Relaxed structures: Fm-3m LiCl(100) on Immm Rb2PtS2(011)

7 cells of LiCl(100) on 4 of Rb2PtS2(011), with [01-3] along [3-11]; the film is strained by +1.9% and −3.6% in the plane and +0.8% along its normal. The learned potential PET-MAD placed the film on the substrate, for up to three pairs of terminations. DFT then relaxed up to 6 Å on each side of the interface, with the rest of the substrate held and the rest of the film rigid, and the same atoms of each slab alone.

The interface (56 Cl, 56 Li, 16 Pt, 32 Rb and 32 S atoms), relaxed in r2SCAN+rVV10:
192
Lattice="-5.4622 6.0955 0 -9.1037 -6.0955 0 0 0 56" pbc="T T F"
Rb -9.106 -4.429 7.06
Rb -10.927 1.667 7.06
Rb -7.286 1.667 7.06
Rb -3.644 1.667 7.06
S -10.93 -1.711 7.565
S -7.288 -1.711 7.565
S -3.646 -1.711 7.565
S -5.467 4.385 7.565
Pt -12.751 -0.816 8.797
Pt -9.11 -0.816 8.797
Pt -5.468 -0.816 8.797
Pt -1.827 -0.816 8.797
S -9.11 -5.971 10.005
S -10.93 0.124 10.005
S -7.289 0.124 10.005
S -3.647 0.124 10.005
Rb -10.928 -3.21 10.623
Rb -7.287 -3.21 10.623
Rb -9.107 2.886 10.623
Rb -5.466 2.886 10.623
Rb -12.745 -0.133 12.826
Rb -9.104 -0.133 12.826
Rb -5.462 -0.133 12.826
Rb -1.821 -0.133 12.826
S -9.104 -3.466 13.397
S -5.462 -3.466 13.397
S -7.283 2.629 13.397
S -3.641 2.629 13.397
Pt -10.924 -2.557 14.624
Pt -7.283 -2.557 14.624
Pt -9.104 3.539 14.624
Pt -5.462 3.539 14.624
S -12.745 -1.647 15.85
S -9.104 -1.647 15.85
S -5.462 -1.647 15.85
S -7.283 4.448 15.85
Rb -9.104 -4.981 16.422
Rb -10.925 1.114 16.422
Rb -7.283 1.114 16.422
Rb -3.641 1.114 16.422
Rb -10.925 -1.902 18.659
Rb -7.283 -1.902 18.659
Rb -3.641 -1.902 18.659
Rb -5.462 4.194 18.659
S -12.745 0.86 19.23
S -9.104 0.86 19.23
S -5.462 0.86 19.23
S -1.821 0.86 19.23
Pt -9.104 -4.326 20.457
Pt -10.925 1.769 20.457
Pt -7.283 1.769 20.457
Pt -3.641 1.769 20.457
S -10.924 -3.417 21.683
S -7.283 -3.417 21.683
S -9.104 2.679 21.683
S -5.462 2.679 21.683
Rb -12.745 -0.655 22.255
Rb -9.104 -0.655 22.255
Rb -5.462 -0.655 22.255
Rb -1.821 -0.655 22.255
Rb -9.098 -3.679 24.461
Rb -10.931 2.4 24.504
Rb -7.301 2.416 24.505
Rb -3.651 2.413 24.475
S -10.915 -0.899 25.023
S -5.493 5.238 25.013
S -7.289 -0.878 25.072
S -3.684 -0.897 25.072
Pt -12.753 -0.03 26.277
Pt -9.12 -0.032 26.328
Pt -5.485 0.003 26.337
Pt -1.836 0.009 26.29
S -9.102 -5.25 27.516
S -10.951 0.758 27.614
S -7.32 0.863 27.601
S -3.66 0.9 27.556
Rb -10.841 -2.582 27.828
Rb -5.424 3.642 27.912
Rb -7.237 -2.557 27.978
Rb -9.092 3.64 28.051
Li -10.994 0.063 30.128
Li -3.898 1.137 30.097
Li -7.452 0.6 30.161
Cl -12.224 -2.431 30.633
Cl -8.805 -1.57 30.614
Cl -5.332 -0.797 30.657
Cl -6.47 2.856 30.798
Cl -7.644 -4.944 30.887
Cl -1.892 0.132 30.875
Cl -9.742 2.01 30.861
Li -9.818 -3.796 31.089
Li -5.172 5.042 31.12
Li -6.417 -2.897 31.245
Li -3.066 -1.991 31.273
Cl -9.898 -3.697 33.442
Li -12.117 -2.423 33.377
Li -8.79 -1.461 33.407
Cl -10.946 -0.257 33.446
Cl -7.547 0.614 33.435
Cl -4.165 1.498 33.438
Li -9.7 1.838 33.43
Li -6.324 2.716 33.381
Li -7.605 -5.063 33.46
Cl -6.526 -2.815 33.519
Cl -3.152 -1.978 33.542
Li -5.387 -0.591 33.458
Li -2.021 0.237 33.464
Cl -5.216 4.976 33.472
Cl -7.688 -5.028 36.017
Li -9.899 -3.722 36.017
Li -6.518 -2.851 36.017
Cl -12.11 -2.415 36.017
Li -3.136 -1.98 36.017
Cl -8.729 -1.545 36.017
Cl -5.347 -0.674 36.017
Li -10.94 -0.238 36.017
Cl -1.966 0.197 36.017
Li -7.558 0.632 36.017
Li -4.177 1.503 36.017
Cl -9.769 1.939 36.017
Cl -6.388 2.809 36.017
Li -5.217 4.986 36.017
Li -7.688 -5.028 38.58
Cl -9.899 -3.722 38.58
Cl -6.518 -2.851 38.58
Li -12.11 -2.415 38.58
Cl -3.136 -1.98 38.58
Li -8.729 -1.545 38.58
Li -5.347 -0.674 38.58
Cl -10.94 -0.238 38.58
Li -1.966 0.197 38.58
Cl -7.558 0.632 38.58
Cl -4.177 1.503 38.58
Li -9.769 1.939 38.58
Li -6.388 2.809 38.58
Cl -5.217 4.986 38.58
Cl -7.688 -5.028 41.142
Li -9.899 -3.722 41.142
Li -6.518 -2.851 41.142
Cl -12.11 -2.415 41.142
Li -3.136 -1.98 41.142
Cl -8.729 -1.545 41.142
Cl -5.347 -0.674 41.142
Li -10.94 -0.238 41.142
Cl -1.966 0.197 41.142
Li -7.558 0.632 41.142
Li -4.177 1.503 41.142
Cl -9.769 1.939 41.142
Cl -6.388 2.809 41.142
Li -5.217 4.986 41.142
Li -7.688 -5.028 43.705
Cl -9.899 -3.722 43.705
Cl -6.518 -2.851 43.705
Li -12.11 -2.415 43.705
Cl -3.136 -1.98 43.705
Li -8.729 -1.545 43.705
Li -5.347 -0.674 43.705
Cl -10.94 -0.238 43.705
Li -1.966 0.197 43.705
Cl -7.558 0.632 43.705
Cl -4.177 1.503 43.705
Li -9.769 1.939 43.705
Li -6.388 2.809 43.705
Cl -5.217 4.986 43.705
Cl -7.688 -5.03 46.24
Cl -12.11 -2.418 46.24
Cl -8.728 -1.547 46.24
Cl -5.347 -0.676 46.24
Cl -1.966 0.195 46.24
Cl -9.769 1.936 46.24
Cl -6.387 2.807 46.24
Li -9.89 -3.721 46.305
Li -6.509 -2.85 46.305
Li -3.127 -1.979 46.305
Li -10.93 -0.238 46.305
Li -7.549 0.633 46.305
Li -4.168 1.504 46.305
Li -5.208 4.987 46.305
Li -7.685 -5.029 48.677
Li -12.107 -2.416 48.677
Li -8.726 -1.545 48.677
Li -5.344 -0.675 48.677
Li -1.963 0.196 48.677
Li -9.766 1.938 48.677
Li -6.385 2.808 48.677
Cl -9.896 -3.725 48.859
Cl -6.515 -2.854 48.859
Cl -3.133 -1.984 48.859
Cl -10.937 -0.242 48.859
Cl -7.555 0.629 48.859
Cl -4.174 1.5 48.859
Cl -5.214 4.983 48.859

The strained slab of Fm-3m LiCl(100) alone (56 Cl and 56 Li atoms), relaxed in r2SCAN+rVV10:
112
Lattice="-5.4622 6.0955 0 -9.1037 -6.0955 0 0 0 32" pbc="T T F"
Cl -7.753 -5.064 7.003
Cl -12.177 -2.453 7.003
Cl -8.795 -1.578 7.002
Cl -5.414 -0.71 7.003
Cl -2.033 0.163 7.003
Cl -9.836 1.904 7.004
Cl -6.451 2.776 7.004
Li -9.978 -3.744 7.199
Li -6.581 -2.889 7.194
Li -3.204 -2.012 7.197
Li -11.004 -0.276 7.195
Li -7.625 0.602 7.198
Li -4.24 1.462 7.196
Li -5.279 4.957 7.195
Li -7.751 -5.062 9.541
Li -12.171 -2.45 9.55
Li -8.789 -1.579 9.539
Li -5.411 -0.707 9.547
Li -2.027 0.161 9.54
Li -9.832 1.905 9.541
Li -6.45 2.778 9.535
Cl -9.966 -3.753 9.622
Cl -6.586 -2.883 9.62
Cl -3.205 -2.012 9.622
Cl -11.005 -0.271 9.621
Cl -7.625 0.6 9.622
Cl -4.243 1.471 9.62
Cl -5.285 4.954 9.622
Cl -7.757 -5.059 12.155
Li -9.967 -3.752 12.155
Li -6.586 -2.881 12.155
Cl -12.178 -2.446 12.155
Li -3.205 -2.011 12.155
Cl -8.797 -1.575 12.155
Cl -5.416 -0.705 12.155
Li -11.008 -0.269 12.155
Cl -2.034 0.166 12.155
Li -7.626 0.602 12.155
Li -4.245 1.472 12.155
Cl -9.837 1.908 12.155
Cl -6.456 2.779 12.155
Li -5.286 4.956 12.155
Li -7.757 -5.059 14.718
Cl -9.967 -3.752 14.718
Cl -6.586 -2.881 14.718
Li -12.178 -2.446 14.718
Cl -3.205 -2.011 14.718
Li -8.797 -1.575 14.718
Li -5.416 -0.705 14.718
Cl -11.008 -0.269 14.718
Li -2.034 0.166 14.718
Cl -7.626 0.602 14.718
Cl -4.245 1.472 14.718
Li -9.837 1.908 14.718
Li -6.456 2.779 14.718
Cl -5.286 4.956 14.718
Cl -7.757 -5.059 17.281
Li -9.967 -3.752 17.281
Li -6.586 -2.881 17.281
Cl -12.178 -2.446 17.281
Li -3.205 -2.011 17.281
Cl -8.797 -1.575 17.281
Cl -5.416 -0.705 17.281
Li -11.008 -0.269 17.281
Cl -2.034 0.166 17.281
Li -7.626 0.602 17.281
Li -4.245 1.472 17.281
Cl -9.837 1.908 17.281
Cl -6.456 2.779 17.281
Li -5.286 4.956 17.281
Li -7.757 -5.059 19.844
Cl -9.967 -3.752 19.844
Cl -6.586 -2.881 19.844
Li -12.178 -2.446 19.844
Cl -3.205 -2.011 19.844
Li -8.797 -1.575 19.844
Li -5.416 -0.705 19.844
Cl -11.008 -0.269 19.844
Li -2.034 0.166 19.844
Cl -7.626 0.602 19.844
Cl -4.245 1.472 19.844
Li -9.837 1.908 19.844
Li -6.456 2.779 19.844
Cl -5.286 4.956 19.844
Cl -7.756 -5.061 22.378
Li -9.958 -3.752 22.443
Li -6.577 -2.881 22.443
Cl -12.178 -2.448 22.378
Li -3.196 -2.01 22.443
Cl -8.797 -1.578 22.378
Cl -5.415 -0.707 22.378
Li -10.999 -0.268 22.443
Cl -2.034 0.164 22.378
Li -7.617 0.602 22.443
Li -4.236 1.473 22.443
Cl -9.837 1.906 22.378
Cl -6.456 2.776 22.378
Li -5.276 4.956 22.443
Li -7.753 -5.059 24.815
Li -12.175 -2.447 24.815
Li -8.794 -1.576 24.815
Li -5.413 -0.705 24.815
Li -2.031 0.165 24.815
Li -9.834 1.907 24.815
Li -6.453 2.778 24.815
Cl -9.964 -3.756 24.998
Cl -6.583 -2.885 24.998
Cl -3.202 -2.014 24.998
Cl -11.005 -0.273 24.998
Cl -7.623 0.598 24.998
Cl -4.242 1.469 24.998
Cl -5.283 4.952 24.998
